Relaxed structures from a DFT study of an O vacancy near the interface of amorphous Al2O3 on amorphous InGa3Zn2O8

They can include metastable forms and reference structures, such as a clean host or a free molecule. Learned potentials proposed many of the starting structures, and made any amorphous part.

A reaction's end (Al52Ga30H2In10O157Zn20), relaxed in r2SCAN:
271
Lattice="11 0 0 0 11 0 0 0 25.3497" pbc="T T T"
Ga 8.408 4.061 0.262
O 7.884 9.364 0.272
O 0.274 9.91 0.268
In 2.529 3.889 0.452
Zn 7.553 0.325 0.722
Zn 3.603 0.659 0.674
O 5.584 7.216 0.741
Ga 5.532 5.244 0.973
Ga 3.462 7.357 0.986
Ga 9.591 9.051 1.04
O 5.777 3.205 1.207
O 3.682 5.474 1.176
O 9.014 5.602 1.246
O 1.522 7.749 1.195
In 0.073 6.186 1.321
O 8.977 2.911 1.582
Zn 10.913 2.862 1.62
O 0.335 0.994 1.734
O 2.993 2.258 1.678
O 3.272 10.089 1.717
Zn 1.41 9.746 1.895
O 6.226 0.349 2.182
O 8.94 10.614 2.156
O 0.865 4.381 2.272
Ga 6.007 2.1 2.616
O 6.023 5.543 2.814
O 3.897 7.808 2.779
Zn 8.181 6.276 2.884
O 7.278 7.99 3.057
Ga 10.278 0.415 3.152
Zn 8.757 3.567 3.342
Ga 5.599 7.342 3.352
Ga 3.817 9.848 3.44
Ga 2.81 1.988 3.46
In 7.265 10.02 3.468
O 0.332 9.864 3.569
O 0.773 6.669 3.66
Ga 10.449 8.076 3.677
O 7.254 2.425 3.937
O 4.619 2.569 3.858
Zn 4.74 4.62 3.904
Ga 1.238 4.763 4.039
O 2.851 0.32 4.148
Zn 2.609 7.146 4.197
O 9.96 1.895 4.274
O 8.72 5.14 4.36
O 5.393 9.673 4.364
O 1.747 2.927 4.587
O 3.041 5.255 4.62
O 8.621 10.681 4.948
O 2.887 8.864 5.008
Zn 1.532 10.289 5.092
Ga 8.258 1.503 5.23
O 5.139 7.196 5.174
H 8.017 7.236 5.539
O 10.06 8.041 5.501
Ga 5.44 2.457 5.559
O 5.865 4.263 5.621
H 7.288 7.278 5.708
O 0.488 4.709 5.778
Zn 10.64 2.939 5.896
Ga 4.528 8.797 5.97
O 6.583 1.125 6.089
In 7.775 4.948 6.271
Zn 4.758 5.846 6.425
O 8.713 2.826 6.524
In 2.397 3.868 6.518
Zn 10.704 6.378 6.478
O 4.004 2.431 6.733
In 9.138 9.561 6.682
O 0.542 10.293 6.698
O 4.49 10.402 6.969
O 7.1 9.181 7.253
O 0.919 2.471 7.442
O 1.33 7.038 7.395
Ga 6.26 10.792 7.363
O 9.227 5.694 7.479
Zn 1.489 0.599 7.733
O 3.591 5.078 7.744
O 6.279 5.997 7.664
Ga 0.859 8.723 7.746
O 4.184 8.015 7.792
O 8.894 0.248 8.094
Ga 4.416 1.916 8.443
O 10.111 8.767 8.422
In 8.028 2.183 8.516
O 6.096 1.147 8.685
Zn 2.83 6.683 8.693
Ga 3.829 9.762 8.672
In 6.162 7.82 8.785
O 3.119 0.724 8.868
O 2.004 9.5 8.91
Ga 5.451 4.821 8.961
O 7.135 3.989 9.051
Ga 0.369 2.735 9.225
Zn 8.806 5.11 9.249
O 9.649 3.214 9.555
O 5.453 9.695 9.626
O 0.249 0.881 9.732
O 4.499 3.287 9.658
O 1.61 3.956 9.831
Ga 9.587 10.949 9.81
Ga 9.502 7.896 9.904
O 4.862 6.286 9.976
O 7.774 7.33 9.978
Zn 1.9 0.029 10.355
O 10.039 6.222 10.408
Zn 6.274 0.228 10.557
O 8.189 1.008 10.57
O 2.077 6.92 10.598
Ga 3.082 3.349 10.827
O 9.816 9.47 10.967
In 0.735 5.39 11.202
O 3.002 9.802 11.305
O 2.457 1.743 11.496
In 9.16 2.598 11.686
Zn 7.877 6.312 11.728
Ga 4.468 6.355 11.778
Ga 2.205 8.283 11.868
O 3.548 4.669 12.046
O 5.316 1.025 12.053
O 0.007 3.527 12.075
O 8.201 4.454 12.134
O 6.108 6.896 12.419
Zn 3.669 0.17 12.511
O 10.291 1.042 12.798
Ga 1.066 1.55 12.763
Ga 9.877 9.119 12.833
O 3.508 7.474 12.957
O 8.53 7.845 12.958
O 0.648 8.338 12.982
O 0.673 5.653 13.301
Ga 6.194 1.861 13.398
O 1.966 0.056 13.482
Ga 6.771 8.243 13.536
O 8.039 2.106 13.619
O 5.997 3.673 13.671
Zn 4.114 4.121 13.772
Al 7.837 4.095 13.827
O 6.598 10.041 13.771
Al 0.173 4.066 13.854
O 1.392 2.783 14.032
Al 0.732 7.08 14.273
O 9.733 10.025 14.432
Ga 9.464 0.94 14.574
O 9.546 4.024 14.588
O 7.518 5.615 14.787
Al 3.773 7.515 14.796
O 4.226 5.714 15.002
O 5.541 1.364 15.115
O 5.791 7.624 15.085
O 3.41 9.315 15.081
Al 2.042 10.485 15.121
O 2.126 6.835 15.268
O 10.367 7.294 15.333
Al 6.508 10.848 15.308
O 3.331 3.44 15.517
Al 5.899 5.801 15.617
Al 8.805 6.503 15.72
Al 1.529 2.517 15.809
O 0.86 4.307 15.848
Al 2.563 5.151 15.85
O 8.101 0.376 15.911
O 10.581 1.912 15.874
Al 9.989 9.009 15.944
O 2.352 0.957 16.038
O 0.723 9.672 16.03
O 8.303 8.226 16.081
Al 4.841 2.706 16.164
Al 9.868 3.576 16.375
O 5.87 4.138 16.476
O 5.784 9.816 16.512
Al 6.632 8.225 16.734
Al 4.118 9.37 16.725
O 9.059 5.197 16.926
O 8.171 2.884 16.954
O 4.127 7.659 17.018
O 6.748 6.385 17.173
Al 7.388 4.437 17.361
Al 8.063 1.222 17.473
O 2.663 5.316 17.598
O 4.41 1.963 17.665
O 2.979 10.21 17.654
O 1.648 2.586 17.759
Al 1.223 9.643 17.762
Al 2.786 1.041 17.911
Al 2.955 6.988 18.145
O 10.284 9.14 18.098
O 10.425 3.49 18.191
O 1.496 7.974 18.221
O 6.636 0.633 18.33
Al 1.296 4.351 18.35
O 9.463 0.834 18.486
Al 0.028 1.822 18.53
O 6.943 8.558 18.459
O 1.004 0.234 18.576
O 0.227 5.748 18.597
Al 7.348 6.855 18.927
Al 10.853 7.459 18.945
Al 9.565 5.08 18.951
O 7.614 4.8 19.083
O 9.096 6.89 19.07
Al 5.241 1.581 19.217
Al 9.554 10.262 19.345
Al 6.48 10.085 19.379
O 3.499 0.959 19.671
O 4.833 9.371 19.665
O 3.556 6.811 19.776
O 6.07 2.936 20.138
O 1.989 4.253 20.072
O 6.061 6.459 20.088
O 0.577 1.919 20.245
O 8.06 10.08 20.231
Al 1.089 0.17 20.474
Al 6.248 4.723 20.535
O 5.823 0.489 20.626
Al 5.006 7.845 20.643
O 2.206 9.758 20.591
O 9.87 4.737 20.682
O 0.284 7.531 20.667
Al 3.881 10.493 20.675
Al 3.036 5.509 20.825
O 10.541 10.344 20.772
Al 1.398 3.05 21.257
O 4.467 4.622 21.399
Al 6.672 1.843 21.492
Al 0.124 5.871 21.531
Al 1.825 8.168 21.537
O 6.347 8.577 21.638
O 1.885 6.262 21.924
O 3.687 8.202 21.891
Al 7.707 9.568 21.898
O 8.351 2.37 22.008
O 7.283 4.904 22.048
Al 8.975 4.239 22.166
O 1.113 0.419 22.271
O 2.78 2.475 22.273
O 0.479 3.992 22.396
O 4.015 10.943 22.481
Al 10.722 10.194 22.592
Al 4.227 3.42 22.682
O 9.196 9.073 22.737
O 7.197 0.1 22.849
O 9.878 6.085 22.774
O 5.72 2.482 22.856
Al 2.582 0.839 23.048
O 0.902 8.836 23.044
Al 8.517 1.345 23.478
Al 6.668 5.798 23.458
O 5.084 6.393 23.456
Al 4.302 7.92 23.491
Al 5.471 10.808 23.527
Al 9.338 7.503 23.595
O 10.038 0.491 23.864
O 9.331 3.858 23.985
Al 0.107 4 24.08
O 7.664 7.136 24.073
O 5.468 9.154 24.163
O 4.13 3.513 24.444
O 2.962 8.029 24.635
O 2.16 0.552 24.697
Al 5.778 2.588 24.783
Al 1.13 8.41 24.794
O 5.165 0.87 24.897
O 7.578 1.896 24.875
O 6.736 4.647 24.877
O 0.993 5.182 25.02
O 0.573 2.6 25.052
O 10.35 7.693 25.055
Al 6.658 8.214 25.102
Al 0.443 0.752 25.208

A reaction's end (Al52Ga30H2In10O157Zn20), relaxed in r2SCAN:
271
Lattice="11 0 0 0 11 0 0 0 25.3497" pbc="T T T"
O 7.845 9.41 0.144
O 0.266 9.895 0.233
Ga 8.392 4.091 0.277
In 2.512 3.87 0.433
Zn 7.495 0.324 0.707
Zn 3.565 0.637 0.67
O 5.535 7.196 0.69
Ga 9.557 9.117 0.83
Ga 5.5 5.223 0.955
Ga 3.429 7.33 0.956
O 5.749 3.184 1.199
O 3.649 5.455 1.168
In 0.017 6.196 1.244
O 1.482 7.713 1.165
O 8.973 5.649 1.264
O 8.964 2.949 1.598
O 2.953 2.254 1.673
Zn 10.908 2.83 1.696
O 3.193 10.076 1.714
O 0.305 0.943 1.77
Zn 1.342 9.629 1.921
H 9.903 8.066 1.965
O 8.913 10.584 2.118
O 6.198 0.331 2.18
O 0.771 4.432 2.321
Ga 5.999 2.084 2.61
O 3.864 7.807 2.748
O 5.992 5.52 2.79
Zn 8.175 6.332 2.924
O 7.185 8.014 2.883
Ga 10.236 0.325 3.177
Ga 5.566 7.316 3.282
Zn 8.704 3.599 3.352
Ga 3.805 9.854 3.417
Ga 2.797 2.002 3.459
In 7.269 9.997 3.454
O 0.29 9.746 3.63
O 0.795 6.721 3.759
O 7.256 2.39 3.931
O 4.615 2.552 3.859
Zn 4.754 4.596 3.925
H 9.1 7.819 3.979
O 2.843 0.329 4.125
Ga 1.218 4.796 4.074
Zn 2.671 7.144 4.215
O 9.976 1.85 4.274
Ga 10.596 8.029 4.269
O 5.383 9.706 4.342
O 8.667 5.162 4.384
O 1.736 2.939 4.593
O 3.047 5.251 4.625
O 8.667 10.638 4.93
O 2.899 8.875 5.023
O 5.189 7.209 5.122
Zn 1.56 10.341 5.113
Ga 8.287 1.487 5.231
Ga 5.462 2.42 5.557
O 5.875 4.23 5.624
O 0.518 4.699 5.834
Zn 10.701 2.879 5.886
Ga 4.583 8.819 5.94
O 6.621 1.096 6.082
O 10.537 8.13 6.128
In 7.788 4.924 6.3
Zn 4.805 5.883 6.395
O 8.747 2.835 6.508
In 2.447 3.856 6.531
O 4.022 2.392 6.733
O 0.575 10.441 6.704
In 9.17 9.64 6.766
Zn 10.851 6.189 6.898
O 4.545 10.415 6.959
O 7.153 9.16 7.224
Ga 6.313 10.785 7.395
O 0.962 2.492 7.465
O 9.179 5.713 7.547
O 6.326 6.011 7.621
Zn 1.607 0.636 7.735
O 3.679 5.064 7.722
O 1.359 6.997 7.748
O 4.261 8.016 7.748
Ga 0.811 8.735 7.671
O 8.859 0.304 8.065
Ga 4.462 1.92 8.455
In 8.059 2.219 8.53
O 10.15 9.041 8.644
Ga 3.868 9.753 8.64
O 6.139 1.164 8.685
Zn 2.978 6.697 8.768
In 6.229 7.807 8.767
O 2.038 9.519 8.809
O 3.186 0.722 8.903
Ga 5.445 4.821 8.916
O 7.132 4.008 9.037
Ga 0.379 2.738 9.245
Zn 8.785 5.161 9.345
O 9.663 3.248 9.561
O 5.521 9.698 9.579
O 4.517 3.291 9.666
O 0.252 0.884 9.751
O 1.639 3.954 9.833
Ga 9.634 10.871 9.756
O 4.863 6.298 9.919
O 7.843 7.244 9.967
Ga 9.553 7.925 10.001
O 10.201 6.265 10.343
Zn 1.892 10.989 10.31
O 8.24 0.988 10.543
Zn 6.332 0.233 10.552
Ga 3.099 3.321 10.832
O 2.318 6.894 10.776
O 9.748 9.481 11.086
In 0.825 5.398 11.224
O 3.007 9.796 11.279
O 2.459 1.723 11.498
In 9.179 2.579 11.68
Ga 4.287 6.423 11.707
Zn 7.745 6.304 11.762
O 5.33 1.034 12.019
O 3.515 4.665 12.041
Ga 2.203 8.347 11.988
O 0.011 3.541 12.062
O 8.201 4.466 12.111
O 5.985 6.954 12.345
Zn 3.676 0.188 12.468
O 10.294 1.053 12.832
Ga 1.073 1.521 12.767
Ga 9.811 9.087 12.907
O 8.456 7.809 13
O 0.616 8.332 13.022
O 3.488 7.523 13.058
O 0.705 5.646 13.322
Ga 6.184 1.868 13.381
O 1.981 0.024 13.47
Ga 6.679 8.246 13.509
O 8.03 2.115 13.598
O 5.993 3.68 13.654
Al 0.17 4.057 13.837
Al 7.835 4.091 13.806
Zn 4.124 4.159 13.761
O 6.558 10.045 13.756
O 1.377 2.765 14.03
Al 0.735 7.068 14.305
O 9.711 10.023 14.479
Ga 9.456 0.943 14.585
O 9.543 4.022 14.572
O 7.502 5.607 14.771
Al 3.761 7.522 14.871
O 4.209 5.713 15.026
O 5.518 1.368 15.094
O 5.781 7.619 15.091
O 3.413 9.33 15.118
Al 2.046 10.483 15.122
O 2.108 6.834 15.327
O 10.355 7.292 15.339
Al 6.483 10.852 15.293
O 3.317 3.438 15.504
Al 5.89 5.793 15.612
Al 8.787 6.507 15.698
Al 1.519 2.515 15.804
O 0.847 4.299 15.848
O 8.068 0.398 15.894
O 10.571 1.91 15.887
Al 2.553 5.138 15.856
O 2.343 0.957 16.035
Al 9.988 9.002 15.985
O 0.73 9.665 16.028
Al 4.824 2.705 16.149
O 8.298 8.22 16.095
Al 9.863 3.583 16.361
O 5.859 4.129 16.464
O 5.786 9.817 16.515
Al 6.63 8.222 16.728
Al 4.12 9.386 16.756
O 8.163 2.891 16.945
O 9.044 5.202 16.91
O 4.107 7.665 17.014
O 6.73 6.378 17.168
Al 7.375 4.438 17.349
Al 8.04 1.23 17.46
O 2.655 5.301 17.606
O 4.401 1.965 17.655
O 2.977 10.224 17.675
O 1.639 2.587 17.753
Al 1.23 9.649 17.755
Al 2.775 1.054 17.906
Al 2.932 6.98 18.134
O 10.261 9.139 18.067
O 10.416 3.495 18.172
O 1.482 7.98 18.218
O 6.619 0.638 18.323
Al 1.275 4.346 18.343
O 9.444 0.835 18.463
Al 0.008 1.822 18.499
O 6.924 8.55 18.458
O 0.982 0.236 18.556
O 0.214 5.755 18.571
Al 9.552 5.079 18.925
Al 7.333 6.846 18.92
Al 10.835 7.46 18.924
O 7.599 4.801 19.071
O 9.082 6.889 19.064
Al 5.229 1.586 19.21
Al 9.538 10.267 19.321
Al 6.463 10.084 19.365
O 4.811 9.374 19.643
O 3.482 0.979 19.668
O 3.534 6.807 19.767
O 6.066 2.93 20.134
O 1.948 4.257 20.077
O 6.044 6.454 20.082
O 0.553 1.921 20.216
O 8.046 10.095 20.21
Al 1.075 0.178 20.448
Al 6.239 4.717 20.525
O 5.8 0.485 20.617
O 9.877 4.707 20.64
O 0.273 7.531 20.644
Al 4.988 7.845 20.622
O 2.195 9.77 20.568
O 10.531 10.342 20.741
Al 3.87 10.506 20.658
Al 3.017 5.503 20.816
Al 1.359 3.04 21.252
O 4.448 4.61 21.381
Al 6.664 1.836 21.49
Al 0.108 5.863 21.482
Al 1.813 8.176 21.503
O 6.329 8.589 21.611
O 1.858 6.252 21.914
O 3.668 8.197 21.869
Al 7.686 9.581 21.873
O 8.343 2.367 22.014
O 7.273 4.889 22.036
O 1.084 0.445 22.244
Al 8.987 4.257 22.155
O 2.751 2.484 22.27
O 0.417 3.947 22.403
O 3.988 10.946 22.468
Al 10.71 10.203 22.561
Al 4.21 3.414 22.669
O 9.815 6.057 22.684
O 9.182 9.074 22.688
O 7.172 0.103 22.833
O 5.7 2.47 22.85
Al 2.555 0.842 23.031
O 0.916 8.871 22.993
Al 6.652 5.782 23.443
O 5.069 6.38 23.418
Al 8.498 1.337 23.477
Al 9.309 7.484 23.502
Al 4.276 7.901 23.467
Al 5.443 10.801 23.512
O 10.019 0.477 23.863
O 9.306 3.882 24.004
O 7.648 7.129 24.045
Al 0.079 3.949 24.093
O 5.427 9.143 24.138
O 4.117 3.508 24.435
O 2.931 7.999 24.608
O 2.136 0.561 24.682
Al 1.111 8.39 24.728
Al 5.76 2.571 24.775
O 5.139 0.853 24.896
O 7.557 1.89 24.871
O 6.718 4.647 24.878
O 10.382 7.666 24.891
O 0.976 5.143 25.007
O 0.532 2.576 25.101
Al 6.627 8.205 25.067
Al 0.428 0.737 25.227

A reaction's end (Al52Ga30H2In10O157Zn20), relaxed in r2SCAN:
271
Lattice="11 0 0 0 11 0 0 0 25.3497" pbc="T T T"
O 7.731 9.538 0.064
O 0.411 9.99 0.144
Ga 8.408 4.016 0.236
In 2.53 3.877 0.439
Ga 9.55 9.549 0.447
Zn 7.069 0.344 0.488
Zn 3.647 0.653 0.676
O 5.583 7.245 0.7
Ga 5.527 5.276 0.957
Ga 3.456 7.362 0.97
O 3.677 5.485 1.117
O 5.77 3.211 1.186
O 9.04 5.611 1.196
O 1.438 7.752 1.171
In 0.094 6.121 1.33
O 9.005 2.924 1.581
O 3.298 10.022 1.628
O 0.368 0.931 1.746
O 3.017 2.243 1.656
Zn 10.929 2.81 1.683
Zn 1.42 9.756 1.872
O 9.096 10.402 2.064
O 6.231 0.352 2.209
O 0.909 4.351 2.278
H 9.984 8.001 2.476
Ga 6.067 2.131 2.614
O 3.927 7.764 2.747
H 9.252 7.982 2.692
O 6.027 5.578 2.785
Zn 8.058 6.046 2.84
O 7.428 7.915 3.047
Ga 10.284 0.308 3.187
Ga 2.884 1.982 3.447
Zn 8.875 3.504 3.399
Ga 5.678 7.432 3.395
Ga 3.854 9.761 3.36
In 7.359 9.988 3.378
O 0.854 6.647 3.635
O 0.442 9.776 3.618
O 4.673 2.559 3.849
O 7.321 2.411 3.916
Zn 4.828 4.604 3.936
O 2.985 0.279 4.069
Ga 1.289 4.666 4.064
O 10.006 1.868 4.236
Zn 2.8 7.033 4.219
O 5.47 9.448 4.2
Ga 0.03 8.101 4.324
O 8.758 5.127 4.366
O 1.778 2.842 4.593
O 3.077 5.166 4.598
O 8.766 10.633 4.831
O 2.917 8.814 4.977
Ga 8.291 1.447 5.212
O 5.144 7.103 5.168
Zn 1.749 10.416 5.192
Ga 5.477 2.39 5.566
O 5.916 4.199 5.62
O 0.527 4.658 5.786
O 10.075 7.915 5.791
Zn 10.664 2.871 5.933
O 6.601 0.985 5.974
Ga 4.564 8.715 5.977
In 7.83 4.913 6.268
O 8.715 2.78 6.505
Zn 4.836 5.759 6.456
In 2.433 3.799 6.567
O 4.035 2.364 6.727
In 9.128 9.572 6.73
O 0.621 10.235 6.687
Zn 10.791 6.195 6.767
O 4.506 10.352 6.904
O 7.099 9.111 7.188
Ga 6.276 10.743 7.354
O 0.926 2.447 7.471
O 1.369 7.004 7.526
O 9.227 5.588 7.568
O 6.355 5.941 7.67
Zn 1.46 0.576 7.799
O 3.647 5.026 7.762
O 4.227 7.979 7.778
Ga 0.868 8.702 7.823
O 8.886 0.242 8.076
Ga 4.434 1.886 8.454
In 8.046 2.187 8.524
O 10.135 8.864 8.535
O 6.126 1.131 8.632
Ga 3.855 9.739 8.645
Zn 2.94 6.654 8.726
In 6.217 7.776 8.78
O 3.157 0.668 8.876
Ga 5.495 4.777 9
O 2.049 9.44 8.976
O 7.153 3.957 9.204
Ga 0.38 2.728 9.265
Zn 8.795 5.109 9.369
O 9.655 3.189 9.572
O 5.503 9.683 9.569
O 0.276 0.842 9.723
O 4.523 3.242 9.684
O 1.652 3.952 9.818
Ga 9.608 10.889 9.791
O 4.888 6.271 9.951
O 7.828 7.238 9.987
Ga 9.54 7.886 9.979
Zn 1.935 0.014 10.382
O 10.183 6.232 10.366
Zn 6.293 0.215 10.546
O 8.203 0.965 10.562
O 2.3 6.913 10.722
Ga 3.105 3.328 10.835
O 9.794 9.458 11.041
In 0.852 5.412 11.192
O 3.041 9.822 11.37
O 2.451 1.752 11.539
In 9.122 2.573 11.664
Ga 4.324 6.418 11.724
Zn 7.762 6.302 11.77
O 5.324 1.044 12.034
O 0.004 3.514 11.987
O 3.5 4.679 12.048
Ga 2.212 8.342 11.964
O 8.241 4.478 12.169
O 6.006 6.946 12.382
Zn 3.68 0.212 12.549
Ga 1.062 1.582 12.805
O 10.282 1.095 12.854
Ga 9.831 9.09 12.883
O 8.47 7.825 13
O 0.631 8.335 13.024
O 3.476 7.494 13.051
O 0.655 5.641 13.312
Ga 6.18 1.886 13.386
O 1.955 0.092 13.512
Ga 6.698 8.259 13.518
O 8.023 2.134 13.637
O 5.988 3.698 13.668
Al 0.059 4.056 13.692
Al 7.829 4.093 13.845
Zn 4.117 4.176 13.766
O 6.561 10.056 13.768
O 1.281 2.857 14.094
Al 0.727 7.061 14.296
O 9.715 10.028 14.461
Ga 9.454 0.951 14.6
O 9.558 4.045 14.614
O 7.506 5.611 14.802
Al 3.752 7.524 14.865
O 4.216 5.723 15.041
O 5.517 1.381 15.103
O 5.785 7.631 15.099
O 3.384 9.339 15.107
Al 2.018 10.501 15.141
O 2.1 6.812 15.316
O 10.356 7.295 15.343
Al 6.486 10.868 15.299
O 3.308 3.446 15.505
Al 5.891 5.806 15.629
Al 8.793 6.511 15.72
O 8.076 0.393 15.911
O 10.56 1.915 15.929
Al 1.475 2.526 15.855
Al 2.579 5.142 15.892
Al 9.979 9.008 15.965
O 2.323 0.974 16.053
O 8.297 8.226 16.105
O 0.708 9.679 16.051
Al 4.818 2.717 16.154
O 0.881 4.296 16.151
Al 9.876 3.596 16.406
O 5.855 4.139 16.482
O 5.774 9.837 16.515
Al 6.619 8.238 16.727
Al 4.105 9.411 16.737
O 9.041 5.211 16.94
O 8.158 2.898 16.954
O 4.107 7.694 17.005
O 6.723 6.393 17.187
Al 7.375 4.444 17.363
Al 8.048 1.238 17.47
O 2.719 5.335 17.634
O 4.392 1.973 17.658
O 2.96 10.231 17.678
O 1.624 2.547 17.818
Al 1.209 9.651 17.777
Al 2.768 1.059 17.92
Al 2.952 7.013 18.142
O 10.263 9.134 18.099
O 10.379 3.489 18.238
Al 1.249 4.374 18.214
O 1.487 7.988 18.241
O 6.618 0.649 18.323
O 9.435 0.84 18.495
O 6.92 8.57 18.456
O 0.957 0.219 18.611
Al 0.004 1.828 18.55
O 0.197 5.767 18.575
Al 7.333 6.871 18.922
Al 10.832 7.463 18.943
Al 9.549 5.09 18.961
O 7.593 4.807 19.089
O 9.074 6.9 19.094
Al 5.227 1.592 19.204
Al 9.543 10.266 19.335
Al 6.465 10.1 19.361
O 3.491 0.974 19.671
O 4.816 9.386 19.651
O 3.561 6.848 19.773
O 1.948 4.283 20.015
O 6.062 2.944 20.123
O 6.064 6.485 20.107
O 8.045 10.086 20.215
O 0.533 1.913 20.279
Al 1.046 0.175 20.489
Al 6.239 4.736 20.51
O 5.819 0.496 20.619
Al 4.992 7.864 20.636
O 2.173 9.775 20.597
Al 3.847 10.497 20.648
O 9.848 4.763 20.705
O 0.266 7.528 20.666
Al 3.018 5.51 20.762
O 10.507 10.339 20.784
Al 1.384 3.093 21.199
O 4.454 4.633 21.355
Al 6.663 1.851 21.465
Al 0.131 5.869 21.539
Al 1.812 8.159 21.508
O 6.316 8.623 21.647
O 1.9 6.268 21.897
O 3.663 8.235 21.875
Al 7.694 9.593 21.875
O 8.35 2.358 21.981
O 7.275 4.896 22.036
Al 8.945 4.189 22.138
O 2.761 2.492 22.206
O 1.068 0.406 22.312
O 0.501 4.013 22.383
O 3.984 10.976 22.444
Al 4.206 3.43 22.63
Al 10.711 10.168 22.585
O 9.171 9.086 22.732
O 7.19 0.122 22.839
O 5.7 2.491 22.821
O 9.952 6.104 22.842
Al 2.567 0.883 23
O 0.876 8.799 23.023
Al 6.654 5.8 23.434
O 5.074 6.404 23.427
Al 5.445 10.802 23.441
Al 8.506 1.369 23.479
Al 4.25 7.907 23.465
Al 9.317 7.51 23.575
O 9.98 0.441 23.944
O 9.329 3.837 23.943
O 7.641 7.156 24.032
Al 0.098 4.046 24.057
O 5.377 9.17 24.123
O 4.112 3.508 24.399
O 2.925 7.996 24.625
O 2.243 0.691 24.675
Al 5.771 2.665 24.736
O 7.561 1.996 24.834
Al 1.124 8.395 24.766
O 5.249 0.852 24.88
O 6.726 4.656 24.854
O 0.997 5.219 24.997
Al 6.599 8.235 25.011
O 0.559 2.648 25.062
O 10.223 7.885 25.074
Al 0.536 0.829 25.201
